Relaxed structures: P21/c MoO2(10-1) on R-3m Bi2Te2Se(0001)

4 cells of MoO2(10-1) on 7 of Bi2Te2Se(0001), with [1-21] along [41-50]; the film is strained by +2.3% and +1.4% in the plane and −2.4% along its normal. The learned potential PET-MAD placed the film on the substrate, for up to three pairs of terminations. DFT then relaxed up to 6 Å on each side of the interface, with the rest of the substrate held and the rest of the film rigid, and the same atoms of each slab alone.

The interface (42 Bi, 40 Mo, 80 O, 21 Se and 42 Te atoms), relaxed in r2SCAN+rVV10:
225
Lattice="-2.1532 11.1881 0 -8.6126 -7.4588 0 0 0 56" pbc="T T F"
Te -6.451 -3.725 6.595
Te -8.604 0.005 6.595
Te -4.298 0.005 6.595
Te -10.757 3.734 6.595
Te -6.451 3.734 6.595
Te -2.145 3.734 6.595
Te -4.298 7.463 6.595
Bi -8.606 -2.481 8.35
Bi -4.3 -2.481 8.35
Bi -6.453 1.248 8.35
Bi -2.147 1.248 8.35
Bi -8.606 4.977 8.35
Bi -4.3 4.977 8.35
Bi -2.147 8.707 8.35
Se -8.608 -4.969 10.201
Se -6.455 -1.24 10.201
Se -2.148 -1.24 10.201
Se -8.608 2.49 10.201
Se -4.302 2.49 10.201
Se -6.455 6.219 10.201
Se -2.148 6.219 10.201
Bi -6.46 -3.729 12.037
Bi -8.613 0 12.037
Bi -4.306 0 12.037
Bi 0 0 12.037
Bi -6.46 3.729 12.037
Bi -2.153 3.729 12.037
Bi -4.306 7.459 12.037
Te -8.613 -2.486 13.796
Te -4.306 -2.486 13.796
Te -6.46 1.243 13.796
Te -2.153 1.243 13.796
Te -8.613 4.973 13.796
Te -4.306 4.973 13.796
Te -2.153 8.702 13.796
Te -8.613 -4.973 16.9
Te -6.46 -1.243 16.9
Te -2.153 -1.243 16.9
Te -8.613 2.486 16.9
Te -4.306 2.486 16.9
Te -6.46 6.216 16.9
Te -2.153 6.216 16.9
Bi -6.46 -3.729 18.659
Bi -8.613 0 18.659
Bi -4.306 0 18.659
Bi 0 0 18.659
Bi -6.46 3.729 18.659
Bi -2.153 3.729 18.659
Bi -4.306 7.459 18.659
Se -8.613 -2.486 20.506
Se -4.306 -2.486 20.506
Se -6.46 1.243 20.506
Se -2.153 1.243 20.506
Se -8.613 4.973 20.506
Se -4.306 4.973 20.506
Se -2.153 8.702 20.506
Bi -8.613 -4.973 22.352
Bi -6.46 -1.243 22.352
Bi -2.153 -1.243 22.352
Bi -8.613 2.486 22.352
Bi -4.306 2.486 22.352
Bi -6.46 6.216 22.352
Bi -2.153 6.216 22.352
Te -6.46 -3.729 24.111
Te -8.613 0 24.111
Te -4.306 0 24.111
Te 0 0 24.111
Te -6.46 3.729 24.111
Te -2.153 3.729 24.111
Te -4.306 7.459 24.111
Te -8.613 -2.486 27.215
Te -4.306 -2.486 27.215
Te -6.46 1.243 27.215
Te -2.153 1.243 27.215
Te -8.613 4.973 27.215
Te -4.306 4.973 27.215
Te -2.153 8.702 27.215
Bi -8.613 -4.973 28.974
Bi -6.46 -1.243 28.974
Bi -2.153 -1.243 28.974
Bi -8.613 2.486 28.974
Bi -4.306 2.486 28.974
Bi -6.46 6.216 28.974
Bi -2.153 6.216 28.974
Se -6.448 -3.706 30.798
Se -8.625 0.004 30.818
Se -4.294 -0.007 30.815
Se -6.425 3.748 30.798
Se -2.166 3.703 30.84
Se -4.317 7.438 30.835
Se -2.167 11.165 30.827
Bi -6.457 1.242 32.631
Bi -8.608 4.974 32.614
Bi -8.607 -2.495 32.653
Bi -4.313 -2.496 32.687
Bi -2.157 1.213 32.695
Bi -4.313 4.956 32.717
Bi -2.149 8.677 32.681
Te -8.575 -4.994 34.378
Te -6.484 -1.197 34.388
Te -4.318 2.444 34.444
Te -8.607 2.515 34.352
Te -6.492 6.214 34.426
Te -2.114 6.175 34.444
Te -2.153 -1.291 34.46
O -6.078 -2.891 37.019
O -9.312 0.876 37.011
O -1.79 0.932 37.008
O -5.012 4.623 37.018
O -4.617 -0.427 37.434
O -7.834 3.307 37.447
O -8.93 -4.129 37.473
O -3.564 7.06 37.464
Mo -7.25 -3.701 38.233
Mo -2.942 0.031 38.199
Mo -6.168 3.759 38.224
Mo -1.871 7.489 38.208
Mo -5.28 -1.902 38.459
Mo -8.514 1.829 38.468
Mo -0.986 1.841 38.478
Mo -4.212 5.569 38.472
O -7.701 -5.508 39.145
O -3.394 -1.776 39.138
O -6.623 1.95 39.146
O -2.319 5.685 39.14
O -5.578 -3.694 39.382
O -8.81 0.035 39.368
O -1.274 0.034 39.358
O -4.502 3.764 39.373
O -8.201 -2.72 39.573
O -3.899 1.004 39.55
O -7.128 4.735 39.561
O -2.819 8.465 39.562
O -6.235 -0.836 39.682
O -9.467 2.899 39.68
O -1.936 2.903 39.692
O -5.164 6.627 39.694
Mo -5.61 0.962 40.629
Mo -8.842 4.694 40.633
Mo -1.307 4.701 40.635
Mo -4.535 8.429 40.631
Mo -8.017 -1.157 40.765
Mo -3.714 2.564 40.765
Mo -6.943 6.298 40.769
Mo -2.635 10.027 40.761
O -8.494 -6.803 41.617
O -4.185 -3.075 41.623
O -7.415 0.657 41.619
O -3.111 4.384 41.621
O -6.5 -4.918 41.805
O -9.728 -1.182 41.804
O -2.192 -1.184 41.802
O -5.423 2.539 41.802
O -9.131 -3.942 41.928
O -4.822 -0.217 41.925
O -8.053 3.513 41.926
O -3.747 7.245 41.927
O -6.976 -2.214 42.1
O -10.205 1.516 42.097
O -2.668 1.512 42.096
O -5.898 5.242 42.099
Mo -5.088 -1.908 42.961
Mo -8.317 1.821 42.961
Mo -0.781 1.821 42.961
Mo -4.011 5.551 42.961
Mo -7.563 -3.928 43.14
Mo -3.256 -0.198 43.14
Mo -6.486 3.531 43.14
Mo -2.18 7.261 43.14
O -5.687 -3.604 44.025
O -8.917 0.125 44.025
O -1.381 0.125 44.025
O -4.611 3.855 44.025
O -7.84 -5.589 44.204
O -3.533 -1.86 44.204
O -6.763 1.869 44.204
O -2.457 5.599 44.204
O -6.152 -0.907 44.296
O -9.382 2.822 44.296
O -1.846 2.822 44.296
O -5.076 6.552 44.296
O -8.466 -2.746 44.466
O -4.16 0.983 44.466
O -7.39 4.712 44.466
O -3.083 8.442 44.466
Mo -7.871 -0.945 45.327
Mo -3.564 2.784 45.327
Mo -6.794 6.513 45.327
Mo -2.488 10.243 45.327
Mo -5.94 0.66 45.459
Mo -9.169 4.39 45.459
Mo -1.633 4.39 45.459
Mo -4.863 8.119 45.459
O -6.401 -4.978 46.428
O -9.631 -1.249 46.428
O -2.095 -1.249 46.428
O -5.324 2.481 46.428
O -8.705 -6.864 46.575
O -4.398 -3.134 46.575
O -7.628 0.595 46.575
O -3.322 4.325 46.575
O -7.054 -2.123 46.727
O -10.284 1.607 46.727
O -2.748 1.607 46.727
O -5.978 5.336 46.727
O -9.228 -4.045 46.92
O -4.922 -0.316 46.92
O -8.151 3.413 46.92
O -3.845 7.143 46.92
Mo -7.335 -3.908 47.653
Mo -3.029 -0.179 47.653
Mo -6.258 3.55 47.653
Mo -1.952 7.28 47.653
Mo -5.39 -2.137 47.818
Mo -8.62 1.592 47.818
Mo -1.084 1.592 47.818
Mo -4.314 5.322 47.818
O -8.119 -5.276 48.762
O -3.813 -1.546 48.762
O -7.043 2.183 48.762
O -2.736 5.912 48.762
O -6.441 -3.043 49.11
O -9.671 0.687 49.11
O -2.135 0.687 49.11
O -5.364 4.416 49.11

The strained slab of P21/c MoO2(10-1) alone (40 Mo and 80 O atoms), relaxed in r2SCAN+rVV10:
120
Lattice="-2.1532 11.1881 0 -8.6126 -7.4588 0 0 0 25.6" pbc="T T F"
O -6.086 -2.911 6.761
O -9.316 0.818 6.761
O -1.78 0.818 6.761
O -5.01 4.547 6.761
O -8.904 -4.202 7.185
O -4.598 -0.472 7.185
O -7.828 3.257 7.185
O -3.521 6.986 7.185
Mo -7.245 -3.746 7.973
Mo -2.939 -0.017 7.973
Mo -6.168 3.713 7.973
Mo -1.862 7.442 7.973
Mo -5.276 -1.949 8.205
Mo -8.506 1.781 8.205
Mo -0.97 1.781 8.205
Mo -4.2 5.51 8.205
O -7.693 -5.551 8.893
O -3.387 -1.822 8.893
O -6.616 1.907 8.893
O -2.31 5.637 8.893
O -5.569 -3.739 9.118
O -8.799 -0.01 9.118
O -1.263 -0.01 9.118
O -4.492 3.72 9.118
O -8.194 -2.768 9.309
O -3.887 0.961 9.309
O -7.117 4.691 9.309
O -2.811 8.42 9.309
O -6.224 -0.879 9.429
O -9.453 2.851 9.429
O -1.917 2.851 9.429
O -5.147 6.58 9.429
Mo -5.601 0.92 10.381
Mo -8.831 4.65 10.381
Mo -1.295 4.65 10.381
Mo -4.525 8.379 10.381
Mo -8.005 -1.205 10.513
Mo -3.699 2.524 10.513
Mo -6.928 6.253 10.513
Mo -2.622 9.983 10.513
O -8.481 -6.851 11.369
O -4.175 -3.122 11.369
O -7.404 0.608 11.369
O -3.098 4.337 11.369
O -6.487 -4.963 11.552
O -9.716 -1.233 11.552
O -2.18 -1.233 11.552
O -5.41 2.496 11.552
O -9.118 -3.99 11.674
O -4.812 -0.261 11.674
O -8.042 3.468 11.674
O -3.736 7.198 11.674
O -6.963 -2.263 11.845
O -10.193 1.467 11.845
O -2.657 1.467 11.845
O -5.887 5.196 11.845
Mo -5.076 -1.954 12.709
Mo -8.306 1.776 12.709
Mo -0.77 1.776 12.709
Mo -3.999 5.505 12.709
Mo -7.551 -3.973 12.889
Mo -3.245 -0.244 12.889
Mo -6.475 3.486 12.889
Mo -2.168 7.215 12.889
O -5.676 -3.65 13.773
O -8.905 0.08 13.773
O -1.369 0.08 13.773
O -4.599 3.809 13.773
O -7.828 -5.635 13.952
O -3.522 -1.906 13.952
O -6.141 -0.953 14.044
O -6.751 1.824 13.952
O -9.37 2.777 14.044
O -1.835 2.777 14.044
O -2.445 5.553 13.952
O -5.064 6.506 14.044
O -8.455 -2.792 14.214
O -4.148 0.937 14.214
O -7.378 4.667 14.214
O -3.072 8.396 14.214
Mo -7.859 -0.991 15.075
Mo -3.553 2.738 15.075
Mo -6.782 6.468 15.075
Mo -2.476 10.197 15.075
Mo -5.928 0.615 15.207
Mo -9.158 4.344 15.207
Mo -1.622 4.344 15.207
Mo -4.851 8.073 15.207
O -6.389 -5.024 16.177
O -9.619 -1.294 16.177
O -2.083 -1.294 16.177
O -5.313 2.435 16.177
O -8.693 -6.909 16.324
O -4.387 -3.18 16.324
O -7.616 0.55 16.324
O -3.31 4.279 16.324
O -7.042 -2.168 16.475
O -10.272 1.561 16.475
O -2.736 1.561 16.475
O -5.966 5.29 16.475
O -9.216 -4.091 16.668
O -4.91 -0.362 16.668
O -8.14 3.368 16.668
O -3.833 7.097 16.668
Mo -7.323 -3.954 17.401
Mo -3.017 -0.225 17.401
Mo -6.247 3.505 17.401
Mo -1.94 7.234 17.401
Mo -5.378 -2.183 17.566
Mo -8.608 1.547 17.566
Mo -1.072 1.547 17.566
Mo -4.302 5.276 17.566
O -8.108 -5.322 18.51
O -3.801 -1.592 18.51
O -7.031 2.137 18.51
O -2.725 5.867 18.51
O -6.429 -3.088 18.858
O -9.659 0.641 18.858
O -2.123 0.641 18.858
O -5.353 4.37 18.858
